Relaxed crystal structures

Ba2Sr3O5 (R-3m), relaxed in r2SCAN:
{"group": "R-3m", "cell": {"a": 3.709, "c": 47.182}, "sites": [["Ba", "6c", 0, 0, 0.2022], ["Sr", "3a", 0, 0, 0], ["Sr", "6c", 0, 0, 0.2707], ["O", "3b", 0, 0, 0.5], ["O", "6c", 0, 0, 0.0948], ["O", "6c", 0, 0, 0.3646]]}

Ba2Sr3O5 (R-3m), relaxed in r2SCAN:
{"group": "R-3m", "cell": {"a": 3.749, "c": 46.209}, "sites": [["Ba", "6c", 0, 0, 0.4008], ["Sr", "3a", 0, 0, 0], ["Sr", "6c", 0, 0, 0.1983], ["O", "3b", 0, 0, 0.5], ["O", "6c", 0, 0, 0.1034], ["O", "6c", 0, 0, 0.3017]]}

Ba2Sr3O5 (C2/m), relaxed in r2SCAN:
{"group": "C2/m", "cell": {"a": 12.526, "b": 3.745, "c": 9.213, "beta": 119.58}, "sites": [["Sr", "2a", 0, 0, 0], ["Ba", "4i", 0.8012, 0, 0.2043], ["Sr", "4i", 0.601, 0, 0.3973], ["O", "2c", 0, 0, 0.5], ["O", "4i", 0.8049, 0, 0.693], ["O", "4i", 0.5882, 0, 0.8962]]}

Ba2Sr3O5 (P-1), relaxed in r2SCAN:
{"group": "P-1", "cell": {"a": 6.501, "b": 8.413, "c": 7.529, "alpha": 76.9, "beta": 106.74, "gamma": 82.58}, "sites": [["Sr", "1a", 0, 0, 0], ["Sr", "1b", 0, 0, 0.5], ["Sr", "2i", 0.199, 0.6036, 0.9], ["Sr", "2i", 0.6043, 0.8013, 0.7027], ["Ba", "2i", 0.4002, 0.1991, 0.8015], ["Ba", "2i", 0.8005, 0.3968, 0.6021], ["O", "2i", 0.0989, 0.295, 0.9621], ["O", "2i", 0.2874, 0.8974, 0.8457], ["O", "2i", 0.5018, 0.5106, 0.7604], ["O", "2i", 0.706, 0.0898, 0.6514], ["O", "2i", 0.9006, 0.7057, 0.5618]]}

Ba2Sr3O5 (P-3m1), relaxed in r2SCAN:
{"group": "P-3m1", "cell": {"a": 3.749, "c": 92.426}, "sites": [["O", "1a", 0, 0, 0], ["Ba", "2d", "1/3", "2/3", 0.018], ["O", "2d", "1/3", "2/3", 0.9641], ["Ba", "2c", 0, 0, 0.0539], ["O", "2d", "1/3", "2/3", 0.0718], ["Ba", "2d", "1/3", "2/3", 0.9102], ["O", "2c", 0, 0, 0.1077], ["Ba", "2d", "1/3", "2/3", 0.1257], ["O", "2d", "1/3", "2/3", 0.8564], ["Ba", "2c", 0, 0, 0.1616], ["O", "2d", "1/3", "2/3", 0.1795], ["Ba", "2d", "1/3", "2/3", 0.8026], ["O", "2c", 0, 0, 0.2154], ["Sr", "2d", "1/3", "2/3", 0.2312], ["O", "2d", "1/3", "2/3", 0.753], ["Sr", "2c", 0, 0, 0.2628], ["O", "2d", "1/3", "2/3", 0.2786], ["Sr", "2d", "1/3", "2/3", 0.7055], ["O", "2c", 0, 0, 0.3103], ["Sr", "2d", "1/3", "2/3", 0.3261], ["O", "2d", "1/3", "2/3", 0.6581], ["Sr", "2c", 0, 0, 0.3577], ["O", "2d", "1/3", "2/3", 0.3735], ["Sr", "2d", "1/3", "2/3", 0.6107], ["O", "2c", 0, 0, 0.4051], ["Sr", "2d", "1/3", "2/3", 0.421], ["O", "2d", "1/3", "2/3", 0.5632], ["Sr", "2c", 0, 0, 0.4526], ["O", "2d", "1/3", "2/3", 0.4684], ["Sr", "2d", "1/3", "2/3", 0.5158], ["O", "1b", 0, 0, 0.5]]}

Ba2Sr3O5 (Immm), relaxed in r2SCAN:
{"group": "Immm", "cell": {"a": 3.736, "b": 5.318, "c": 18.915}, "sites": [["Sr", "2a", 0, 0, 0], ["Ba", "4i", 0, 0, 0.1972], ["Sr", "4i", 0, 0, 0.4049], ["O", "2d", 0.5, 0, 0.5], ["O", "4j", 0.5, 0, 0.3098], ["O", "4j", 0.5, 0, 0.0942]]}

Ba2Sr3O5 (R-3m), relaxed in r2SCAN:
{"group": "R-3m", "cell": {"a": 3.704, "c": 46.604}, "sites": [["Ba", "6c", 0, 0, 0.4008], ["Sr", "3a", 0, 0, 0], ["Sr", "6c", 0, 0, 0.135], ["O", "3b", 0, 0, 0.5], ["O", "6c", 0, 0, 0.2298], ["O", "6c", 0, 0, 0.3018]]}

Ba2Sr3O5 (P-3m1), relaxed in r2SCAN:
{"group": "P-3m1", "cell": {"a": 3.705, "c": 15.527}, "sites": [["O", "1a", 0, 0, 0], ["Ba", "2d", "1/3", "2/3", 0.1075], ["O", "2c", 0, 0, 0.2157], ["Sr", "2d", "1/3", "2/3", 0.6899], ["O", "2d", "1/3", "2/3", 0.4051], ["Sr", "1b", 0, 0, 0.5]]}

Ba2Sr3O5 (P-3m1), relaxed in r2SCAN:
{"group": "P-3m1", "cell": {"a": 3.706, "c": 124.173}, "sites": [["O", "1a", 0, 0, 0], ["Ba", "2d", "1/3", "2/3", 0.0134], ["O", "2c", 0, 0, 0.0269], ["Ba", "2d", "1/3", "2/3", 0.9597], ["O", "2c", 0, 0, 0.0538], ["Ba", "2d", "1/3", "2/3", 0.0672], ["O", "2c", 0, 0, 0.0807], ["Ba", "2d", "1/3", "2/3", 0.9059], ["O", "2c", 0, 0, 0.1076], ["Ba", "2d", "1/3", "2/3", 0.121], ["O", "2c", 0, 0, 0.1345], ["Ba", "2d", "1/3", "2/3", 0.8521], ["O", "2c", 0, 0, 0.1614], ["Ba", "2d", "1/3", "2/3", 0.1748], ["O", "2c", 0, 0, 0.1883], ["Ba", "2d", "1/3", "2/3", 0.7983], ["O", "2c", 0, 0, 0.2152], ["Sr", "2d", "1/3", "2/3", 0.227], ["O", "2d", "1/3", "2/3", 0.7611], ["Sr", "2c", 0, 0, 0.2508], ["O", "2d", "1/3", "2/3", 0.2626], ["Sr", "2d", "1/3", "2/3", 0.7255], ["O", "2c", 0, 0, 0.2864], ["Sr", "2d", "1/3", "2/3", 0.2982], ["O", "2d", "1/3", "2/3", 0.6899], ["Sr", "2c", 0, 0, 0.322], ["O", "2d", "1/3", "2/3", 0.3338], ["Sr", "2d", "1/3", "2/3", 0.6543], ["O", "2c", 0, 0, 0.3576], ["Sr", "2d", "1/3", "2/3", 0.3694], ["O", "2d", "1/3", "2/3", 0.6187], ["Sr", "2c", 0, 0, 0.3932], ["O", "2d", "1/3", "2/3", 0.405], ["Sr", "2d", "1/3", "2/3", 0.5831], ["O", "2c", 0, 0, 0.4288], ["Sr", "2d", "1/3", "2/3", 0.4407], ["O", "2d", "1/3", "2/3", 0.5475], ["Sr", "2c", 0, 0, 0.4644], ["O", "2d", "1/3", "2/3", 0.4763], ["Sr", "2d", "1/3", "2/3", 0.5119], ["O", "1b", 0, 0, 0.5]]}

Ba2Sr3O5 (Cmcm), relaxed in r2SCAN:
{"group": "Cmcm", "cell": {"a": 18.483, "b": 6.4, "c": 12.48}, "sites": [["Sr", "4a", 0, 0, 0], ["Sr", "8e", 0.1998, 0, 0], ["Sr", "8e", 0.4014, 0, 0], ["Sr", "4c", 0, 0.6679, 0.25], ["Ba", "8g", 0.1987, 0.6655, 0.25], ["Ba", "8g", 0.4007, 0.6674, 0.25], ["O", "8f", 0, 0.3436, 0.1201], ["O", "16h", 0.2007, 0.332, 0.1156], ["O", "16h", 0.4036, 0.3298, 0.1191]]}

Ba2Sr3O5 (P-3m1), relaxed in r2SCAN:
{"group": "P-3m1", "cell": {"a": 3.705, "c": 31.046}, "sites": [["Ba", "2d", "1/3", "2/3", 0.0538], ["Ba", "2d", "1/3", "2/3", 0.8386], ["Sr", "2c", 0, 0, 0.3577], ["Sr", "2d", "1/3", "2/3", 0.2627], ["Sr", "2d", "1/3", "2/3", 0.5474], ["O", "1a", 0, 0, 0], ["O", "1b", 0, 0, 0.5], ["O", "2c", 0, 0, 0.1076], ["O", "2c", 0, 0, 0.2155], ["O", "2d", "1/3", "2/3", 0.4051], ["O", "2d", "1/3", "2/3", 0.6898]]}
